Relaxed structures from a DFT study of Mg on Mo's site at the 1/2⟨111⟩ 71° mixed dislocation in Mo (Im-3m)

They can include metastable forms and reference structures, such as a clean host or a free molecule. Learned potentials proposed many of the starting structures, and made any amorphous part.

The defect in the dipole's cell (MgMo608), relaxed in PBEsol with the first 420 atoms held:
609
Lattice="37.2058 0 -0.4518 1.2365 31.0146 0.4354 0 0 8.1315" pbc="T T T"
Mo 36.503 13.11 -0.17
Mo 28.993 4.07 -0.117
Mo 36.82 4.25 -0.085
Mo 21.181 4.267 -0.144
Mo 25.13 6.333 -0.12
Mo 32.86 6.316 -0.112
Mo 17.371 6.608 -0.111
Mo 28.992 8.49 -0.117
Mo 36.648 8.634 -0.127
Mo 21.357 8.67 -0.1
Mo 32.789 10.741 -0.128
Mo 25.204 10.775 -0.101
Mo 28.992 12.929 -0.115
Mo 21.506 13.174 -0.055
Mo 13.905 9.036 0.001
Mo 17.725 11.089 -0.047
Mo 14.124 13.567 0.037
Mo 17.855 15.637 0.018
Mo 10.41 11.468 0.111
Mo 10.399 15.875 0.106
Mo 6.924 9.01 0.228
Mo 6.688 13.537 0.182
Mo 2.95 15.581 0.2
Mo 3.434 6.584 0.337
Mo 3.089 11.046 0.273
Mo 3.693 2.279 0.429
Mo 7.634 4.643 0.438
Mo 38.205 30.953 0.424
Mo 7.77 0.3 0.521
Mo 15.705 0.194 0.643
Mo 11.747 2.535 0.604
Mo 19.779 2.158 0.719
Mo 15.888 4.507 0.737
Mo 11.963 6.821 0.708
Mo 35.222 15.301 0.719
Mo 35.569 2.031 0.842
Mo 31.592 4.093 0.797
Mo 23.794 4.17 0.767
Mo 27.705 6.286 0.785
Mo 35.445 6.386 0.794
Mo 19.969 6.503 0.786
Mo 31.546 8.502 0.784
Mo 23.896 8.584 0.795
Mo 16.336 8.886 0.841
Mo 27.727 10.72 0.792
Mo 35.31 10.815 0.764
Mo 20.198 10.967 0.831
Mo 31.505 12.939 0.774
Mo 23.987 13.062 0.827
Mo 16.582 13.432 0.902
Mo 20.321 15.509 0.894
Mo 5.072 28.987 0.946
Mo 9.275 9.206 1.041
Mo 12.848 11.391 0.952
Mo 9.16 13.642 1.036
Mo 12.898 15.846 0.98
Mo 16.654 17.957 0.961
Mo 9.136 18.08 1.014
Mo 5.331 20.204 1.024
Mo 12.914 20.298 0.997
Mo 16.745 22.435 0.993
Mo 9.094 22.517 1.004
Mo 5.196 24.632 0.994
Mo 12.935 24.733 1.003
Mo 16.847 26.849 1.021
Mo 9.049 26.926 0.991
Mo 12.955 29.146 1.013
Mo 5.542 11.198 1.137
Mo 5.418 15.718 1.07
Mo 1.664 17.777 1.082
Mo 6.079 6.699 1.244
Mo 1.978 8.735 1.219
Mo 1.771 13.242 1.159
Mo 2.253 4.361 1.279
Mo 2.436 0.066 1.365
Mo 6.379 2.417 1.367
Mo 10.411 0.344 1.469
Mo 10.405 4.759 1.465
Mo 18.37 0.067 1.57
Mo 14.434 2.425 1.569
Mo 37.691 15.438 1.589
Mo 26.396 4.1 1.68
Mo 34.199 4.157 1.712
Mo 18.549 4.379 1.656
Mo 30.28 6.28 1.691
Mo 22.553 6.41 1.687
Mo 14.726 6.717 1.691
Mo 26.442 8.519 1.693
Mo 34.1 8.553 1.686
Mo 18.83 8.77 1.719
Mo 30.258 10.707 1.687
Mo 22.694 10.862 1.719
Mo 26.483 12.975 1.71
Mo 34.012 13.005 1.66
Mo 15.277 11.234 1.798
Mo 19.039 13.299 1.776
Mo 19.135 17.845 1.843
Mo 11.562 9.219 1.891
Mo 11.65 13.653 1.893
Mo 7.902 15.827 1.942
Mo 15.384 15.757 1.855
Mo 11.649 18.09 1.903
Mo 15.437 20.244 1.889
Mo 7.852 20.278 1.916
Mo 3.993 22.384 1.915
Mo 11.648 22.529 1.905
Mo 7.78 24.703 1.9
Mo 15.511 24.686 1.909
Mo 3.821 26.769 1.873
Mo 11.648 26.949 1.905
Mo 7.714 29.086 1.871
Mo 15.577 29.082 1.937
Mo 7.973 11.368 1.982
Mo 4.231 13.387 2.03
Mo 4.138 17.908 1.959
Mo 0.83 6.478 2.149
Mo 4.482 8.855 2.097
Mo 0.609 10.919 2.105
Mo 1.02 2.149 2.216
Mo 4.919 4.491 2.198
Mo 8.834 6.815 2.218
Mo 5.109 0.192 2.293
Mo 9.07 2.532 2.331
Mo 13.05 0.301 2.416
Mo 17.114 2.289 2.507
Mo 13.177 4.653 2.495
Mo 36.503 13.11 2.54
Mo 28.993 4.07 2.593
Mo 36.82 4.25 2.625
Mo 21.181 4.267 2.567
Mo 25.13 6.333 2.59
Mo 32.86 6.316 2.599
Mo 17.371 6.608 2.6
Mo 28.992 8.49 2.594
Mo 36.648 8.634 2.584
Mo 21.357 8.67 2.61
Mo 32.789 10.741 2.583
Mo 25.204 10.775 2.61
Mo 28.992 12.929 2.596
Mo 13.905 9.036 2.712
Mo 17.725 11.089 2.663
Mo 21.506 13.174 2.656
Mo 14.124 13.567 2.748
Mo 17.855 15.637 2.729
Mo 2.414 28.87 2.735
Mo 10.41 11.467 2.822
Mo 10.399 15.875 2.816
Mo 6.629 18.014 2.839
Mo 14.158 18.044 2.789
Mo 2.826 20.1 2.846
Mo 17.947 20.157 2.78
Mo 10.383 20.311 2.812
Mo 6.541 22.465 2.813
Mo 14.199 22.5 2.805
Mo 2.604 24.541 2.802
Mo 10.36 24.739 2.807
Mo 6.441 26.862 2.786
Mo 14.244 26.919 2.819
Mo 10.339 29.147 2.796
Mo 6.924 9.01 2.939
Mo 6.688 13.537 2.893
Mo 2.95 15.581 2.911
Mo 18.212 28.98 2.86
Mo 3.434 6.584 3.047
Mo 3.089 11.046 2.983
Mo 3.693 2.279 3.139
Mo 7.634 4.643 3.148
Mo 38.205 30.953 3.135
Mo 7.77 0.3 3.232
Mo 11.747 2.535 3.315
Mo 15.705 0.194 3.353
Mo 19.779 2.158 3.43
Mo 15.888 4.507 3.448
Mo 11.963 6.821 3.419
Mo 35.222 15.301 3.429
Mo 31.592 4.093 3.508
Mo 23.794 4.17 3.477
Mo 27.705 6.286 3.495
Mo 35.445 6.386 3.505
Mo 19.969 6.503 3.497
Mo 31.546 8.502 3.495
Mo 23.896 8.584 3.505
Mo 27.727 10.72 3.502
Mo 35.31 10.815 3.475
Mo 20.198 10.967 3.542
Mo 31.505 12.939 3.485
Mo 23.987 13.062 3.537
Mo 35.569 2.031 3.553
Mo 16.336 8.886 3.552
Mo 16.582 13.432 3.612
Mo 20.321 15.509 3.605
Mo 12.848 11.391 3.662
Mo 9.16 13.642 3.746
Mo 12.898 15.846 3.691
Mo 16.654 17.957 3.672
Mo 9.136 18.08 3.725
Mo 5.331 20.204 3.735
Mo 12.914 20.298 3.707
Mo 16.745 22.435 3.704
Mo 9.094 22.517 3.714
Mo 5.196 24.632 3.704
Mo 12.935 24.733 3.714
Mo 16.847 26.849 3.732
Mo 9.049 26.926 3.701
Mo 5.072 28.987 3.657
Mo 12.955 29.146 3.724
Mo 9.274 9.205 3.752
Mo 5.542 11.198 3.848
Mo 5.418 15.718 3.78
Mo 1.664 17.777 3.792
Mo 1.978 8.735 3.929
Mo 1.771 13.242 3.869
Mo 2.253 4.361 3.99
Mo 6.079 6.699 3.954
Mo 2.436 0.066 4.075
Mo 6.379 2.417 4.078
Mo 10.411 0.344 4.179
Mo 10.405 4.759 4.176
Mo 18.37 0.067 4.28
Mo 14.434 2.425 4.279
Mo 37.691 15.438 4.299
Mo 26.396 4.1 4.39
Mo 34.199 4.157 4.423
Mo 18.549 4.379 4.367
Mo 30.28 6.28 4.402
Mo 22.553 6.41 4.398
Mo 14.726 6.717 4.402
Mo 26.442 8.519 4.404
Mo 34.1 8.553 4.396
Mo 18.83 8.77 4.429
Mo 30.258 10.707 4.397
Mo 22.694 10.862 4.429
Mo 26.483 12.975 4.42
Mo 34.012 13.005 4.37
Mo 15.277 11.234 4.509
Mo 19.039 13.299 4.487
Mo 11.562 9.219 4.602
Mo 11.65 13.653 4.603
Mo 15.384 15.757 4.565
Mo 19.135 17.845 4.553
Mo 11.649 18.09 4.613
Mo 15.437 20.244 4.6
Mo 7.852 20.278 4.627
Mo 3.993 22.384 4.626
Mo 11.648 22.529 4.616
Mo 7.78 24.703 4.61
Mo 15.511 24.686 4.619
Mo 3.821 26.769 4.584
Mo 11.648 26.949 4.616
Mo 7.714 29.086 4.581
Mo 15.577 29.082 4.647
Mo 7.973 11.368 4.693
Mo 4.231 13.387 4.741
Mo 7.902 15.827 4.653
Mo 4.138 17.908 4.669
Mo 4.482 8.855 4.808
Mo 0.609 10.919 4.816
Mo 1.02 2.149 4.926
Mo 4.919 4.491 4.909
Mo 0.83 6.478 4.86
Mo 8.834 6.815 4.928
Mo 5.109 0.192 5.004
Mo 9.07 2.532 5.041
Mo 13.05 0.301 5.126
Mo 17.114 2.289 5.218
Mo 13.177 4.653 5.205
Mo 28.993 4.07 5.304
Mo 36.82 4.25 5.336
Mo 21.181 4.267 5.277
Mo 25.13 6.333 5.301
Mo 32.86 6.316 5.309
Mo 17.371 6.608 5.31
Mo 28.992 8.49 5.304
Mo 36.648 8.634 5.294
Mo 21.357 8.67 5.321
Mo 32.788 10.741 5.293
Mo 25.204 10.775 5.32
Mo 28.992 12.929 5.307
Mo 36.503 13.11 5.251
Mo 13.905 9.036 5.422
Mo 17.725 11.089 5.374
Mo 21.506 13.174 5.366
Mo 17.855 15.637 5.439
Mo 2.414 28.87 5.445
Mo 10.41 11.467 5.532
Mo 14.124 13.567 5.459
Mo 10.399 15.875 5.527
Mo 14.158 18.044 5.5
Mo 17.947 20.157 5.49
Mo 10.383 20.311 5.522
Mo 6.541 22.465 5.524
Mo 14.199 22.5 5.516
Mo 2.604 24.541 5.512
Mo 10.36 24.739 5.518
Mo 6.441 26.862 5.497
Mo 14.244 26.919 5.529
Mo 10.339 29.147 5.507
Mo 6.924 9.01 5.649
Mo 6.688 13.537 5.603
Mo 2.95 15.581 5.621
Mo 6.629 18.014 5.55
Mo 2.826 20.1 5.556
Mo 18.212 28.98 5.57
Mo 3.089 11.046 5.694
Mo 3.693 2.279 5.85
Mo 3.434 6.584 5.758
Mo 38.205 30.953 5.845
Mo 7.77 0.3 5.942
Mo 7.634 4.642 5.859
Mo 11.747 2.535 6.025
Mo 15.705 0.194 6.064
Mo 19.779 2.158 6.14
Mo 11.963 6.821 6.129
Mo 35.222 15.301 6.14
Mo 31.592 4.093 6.218
Mo 23.794 4.17 6.188
Mo 15.888 4.507 6.158
Mo 27.705 6.286 6.206
Mo 35.445 6.386 6.215
Mo 19.969 6.503 6.207
Mo 31.546 8.502 6.205
Mo 23.896 8.584 6.216
Mo 27.727 10.72 6.213
Mo 35.31 10.815 6.185
Mo 31.505 12.939 6.195
Mo 23.987 13.062 6.248
Mo 35.569 2.031 6.263
Mo 16.336 8.886 6.262
Mo 20.198 10.967 6.252
Mo 16.582 13.432 6.323
Mo 20.321 15.509 6.315
Mo 12.848 11.39 6.373
Mo 12.898 15.846 6.401
Mo 16.654 17.957 6.382
Mo 9.136 18.08 6.435
Mo 5.331 20.204 6.445
Mo 12.914 20.298 6.418
Mo 16.745 22.435 6.415
Mo 9.094 22.517 6.425
Mo 5.196 24.632 6.415
Mo 12.935 24.733 6.424
Mo 16.847 26.849 6.442
Mo 9.049 26.926 6.412
Mo 5.072 28.987 6.367
Mo 12.955 29.146 6.434
Mo 9.274 9.206 6.463
Mo 9.16 13.642 6.457
Mo 5.418 15.718 6.491
Mo 1.664 17.777 6.503
Mo 1.978 8.735 6.64
Mo 5.542 11.198 6.558
Mo 1.771 13.242 6.58
Mo 2.253 4.361 6.7
Mo 6.079 6.699 6.665
Mo 2.436 0.066 6.786
Mo 6.379 2.417 6.789
Mo 10.411 0.344 6.89
Mo 10.405 4.758 6.887
Mo 18.37 0.067 6.991
Mo 14.434 2.425 6.99
Mo 37.691 15.438 7.009
Mo 26.396 4.1 7.101
Mo 34.199 4.157 7.134
Mo 18.549 4.379 7.078
Mo 30.28 6.28 7.113
Mo 22.553 6.41 7.109
Mo 14.726 6.717 7.113
Mo 26.442 8.519 7.115
Mo 34.1 8.553 7.107
Mo 18.83 8.77 7.14
Mo 30.258 10.707 7.108
Mo 22.694 10.862 7.14
Mo 26.483 12.975 7.131
Mo 34.012 13.005 7.081
Mo 15.277 11.234 7.22
Mo 19.039 13.299 7.198
Mo 11.562 9.219 7.313
Mo 11.65 13.653 7.314
Mo 15.384 15.757 7.276
Mo 19.135 17.845 7.264
Mo 11.649 18.09 7.324
Mo 15.437 20.244 7.311
Mo 7.852 20.278 7.338
Mo 3.993 22.384 7.337
Mo 11.648 22.529 7.327
Mo 7.78 24.703 7.321
Mo 15.511 24.686 7.33
Mo 3.821 26.769 7.295
Mo 11.648 26.949 7.327
Mo 7.714 29.086 7.292
Mo 7.973 11.368 7.404
Mo 7.902 15.827 7.364
Mo 4.138 17.908 7.38
Mo 15.577 29.082 7.358
Mo 4.482 8.855 7.519
Mo 0.609 10.919 7.527
Mo 4.231 13.387 7.452
Mo 1.02 2.149 7.637
Mo 4.919 4.491 7.62
Mo 0.83 6.478 7.571
Mo 8.834 6.815 7.639
Mo 5.109 0.192 7.715
Mo 13.05 0.301 7.837
Mo 9.07 2.532 7.752
Mo 17.114 2.289 7.929
Mo 13.177 4.653 7.916
Mo 14.158 18.044 8.211
Mo 17.947 20.157 8.201
Mo 10.383 20.311 8.233
Mo 6.541 22.465 8.235
Mo 14.199 22.5 8.227
Mo 2.604 24.541 8.223
Mo 10.36 24.739 8.229
Mo 6.441 26.862 8.208
Mo 14.244 26.919 8.24
Mo 2.414 28.87 8.156
Mo 10.339 29.147 8.218
Mo 6.629 18.014 8.261
Mo 2.826 20.1 8.267
Mo 18.212 28.98 8.281
Mo 32.74 15.194 -0.155
Mo 25.064 1.935 -0.146
Mo 32.929 1.938 -0.079
Mo 25.255 15.258 -0.069
Mo 21.599 17.717 0.011
Mo 25.354 19.77 -0.015
Mo 21.807 22.248 0.07
Mo 25.892 24.289 0.095
Mo 22.096 26.638 0.135
Mo 26.211 28.588 0.22
Mo 22.273 30.95 0.221
Mo 30.32 26.344 0.306
Mo 30.233 30.674 0.327
Mo 34.272 28.612 0.427
Mo 34.583 24.322 0.543
Mo 35.093 19.825 0.648
Mo 31.48 17.379 0.749
Mo 31.34 21.829 0.73
Mo 27.685 1.873 0.778
Mo 27.742 15.167 0.806
Mo 27.783 19.613 0.826
Mo 24.056 17.581 0.885
Mo 24.293 22.121 0.946
Mo 20.44 20.051 0.957
Mo 1.456 22.283 1.021
Mo 20.673 24.516 1.001
Mo 1.186 26.658 0.962
Mg 28.836 24.181 1.123
Mo 24.756 26.506 1.054
Mo 20.863 28.86 1.071
Mo 28.901 28.485 1.197
Mo 24.939 30.821 1.151
Mo 32.875 30.725 1.271
Mo 33.035 26.393 1.364
Mo 36.954 28.743 1.362
Mo 37.549 19.973 1.514
Mo 33.702 22.016 1.546
Mo 37.211 24.435 1.452
Mo 22.428 2.039 1.64
Mo 33.951 17.488 1.603
Mo 30.301 1.874 1.705
Mo 30.242 15.143 1.68
Mo 26.513 17.443 1.746
Mo 30.225 19.551 1.677
Mo 22.784 15.379 1.768
Mo 22.91 19.925 1.833
Mo 26.719 21.973 1.779
Mo 19.283 22.349 1.889
Mo 23.264 24.407 1.907
Mo 19.461 26.753 1.932
Mo 23.532 28.726 1.994
Mo 27.446 26.403 2.057
Mo 27.593 30.712 2.087
Mo 31.591 28.504 2.188
Mo 35.536 30.831 2.208
Mo 31.866 24.216 2.304
Mo 35.733 26.534 2.303
Mo 36.153 22.165 2.398
Mo 36.409 17.634 2.468
Mo 32.66 19.66 2.51
Mo 25.065 1.936 2.564
Mo 32.927 1.936 2.63
Mo 32.739 15.195 2.556
Mo 25.256 15.259 2.641
Mo 28.991 17.359 2.601
Mo 29.054 21.792 2.601
Mo 21.599 17.718 2.721
Mo 25.36 19.783 2.696
Mo 21.806 22.248 2.781
Mo 25.926 24.301 2.811
Mo 18.089 24.609 2.812
Mo 22.094 26.638 2.846
Mo 26.21 28.588 2.933
Mo 22.272 30.952 2.93
Mo 30.251 26.269 3.045
Mo 30.233 30.677 3.039
Mo 34.271 28.613 3.14
Mo 34.572 24.325 3.253
Mo 35.093 19.826 3.357
Mo 31.347 21.835 3.443
Mo 27.685 1.872 3.489
Mo 27.743 15.168 3.517
Mo 31.482 17.377 3.459
Mo 27.784 19.606 3.537
Mo 24.054 17.58 3.594
Mo 20.44 20.051 3.668
Mo 24.293 22.126 3.66
Mo 1.456 22.283 3.731
Mo 20.67 24.516 3.714
Mo 1.186 26.658 3.672
Mo 24.751 26.503 3.77
Mo 20.865 28.859 3.782
Mo 28.685 24.202 3.895
Mo 28.908 28.484 3.913
Mo 24.936 30.825 3.863
Mo 32.878 30.729 3.984
Mo 33.033 26.394 4.077
Mo 36.953 28.743 4.073
Mo 37.548 19.974 4.225
Mo 37.21 24.434 4.162
Mo 33.952 17.487 4.313
Mo 33.703 22.015 4.259
Mo 30.301 1.878 4.414
Mo 22.431 2.035 4.35
Mo 30.242 15.142 4.39
Mo 30.228 19.549 4.38
Mo 22.784 15.379 4.479
Mo 26.512 17.44 4.454
Mo 22.909 19.925 4.542
Mo 26.716 21.974 4.492
Mo 19.282 22.349 4.599
Mo 23.272 24.408 4.613
Mo 19.46 26.753 4.643
Mo 27.464 26.371 4.74
Mo 23.531 28.73 4.703
Mo 27.591 30.713 4.797
Mo 31.577 28.487 4.89
Mo 35.54 30.832 4.918
Mo 31.854 24.212 5.004
Mo 35.732 26.532 5.012
Mo 36.155 22.165 5.109
Mo 36.409 17.634 5.178
Mo 32.659 19.661 5.222
Mo 25.065 1.937 5.276
Mo 32.926 1.934 5.343
Mo 32.739 15.195 5.267
Mo 28.992 17.357 5.312
Mo 29.056 21.736 5.301
Mo 25.255 15.257 5.352
Mo 21.599 17.717 5.432
Mo 25.356 19.774 5.404
Mo 21.803 22.249 5.491
Mo 25.905 24.296 5.529
Mo 18.088 24.61 5.523
Mo 22.095 26.637 5.558
Mo 22.27 30.951 5.642
Mo 26.218 28.577 5.652
Mo 30.261 26.262 5.757
Mo 30.236 30.674 5.752
Mo 34.271 28.615 5.851
Mo 34.574 24.322 5.967
Mo 35.094 19.824 6.069
Mo 27.686 1.872 6.199
Mo 27.742 15.168 6.226
Mo 31.482 17.376 6.169
Mo 27.777 19.6 6.246
Mo 31.346 21.84 6.161
Mo 24.054 17.579 6.305
Mo 20.441 20.051 6.378
Mo 24.295 22.121 6.365
Mo 1.457 22.282 6.442
Mo 28.701 24.147 6.435
Mo 20.67 24.515 6.424
Mo 1.187 26.658 6.383
Mo 24.755 26.511 6.475
Mo 20.864 28.859 6.492
Mo 28.894 28.486 6.612
Mo 24.939 30.821 6.571
Mo 32.88 30.732 6.689
Mo 33.04 26.386 6.777
Mo 36.953 28.743 6.782
Mo 37.548 19.974 6.935
Mo 37.213 24.435 6.872
Mo 33.951 17.487 7.025
Mo 33.707 22.016 6.969
Mo 30.302 1.876 7.126
Mo 22.43 2.037 7.062
Mo 30.242 15.142 7.102
Mo 30.226 19.541 7.094
Mo 22.784 15.379 7.19
Mo 26.513 17.439 7.167
Mo 26.711 21.966 7.198
Mo 22.909 19.923 7.254
Mo 19.283 22.349 7.31
Mo 23.277 24.41 7.328
Mo 19.46 26.753 7.354
Mo 23.531 28.727 7.415
Mo 27.501 26.323 7.461
Mo 27.593 30.713 7.509
Mo 31.585 28.495 7.604
Mo 35.539 30.833 7.63
Mo 31.844 24.219 7.72
Mo 35.734 26.533 7.724
Mo 36.157 22.164 7.819
Mo 36.409 17.633 7.889
Mo 32.658 19.662 7.931
Mo 28.99 17.358 8.024
Mo 29.041 21.742 7.998
Mo 18.088 24.61 8.234
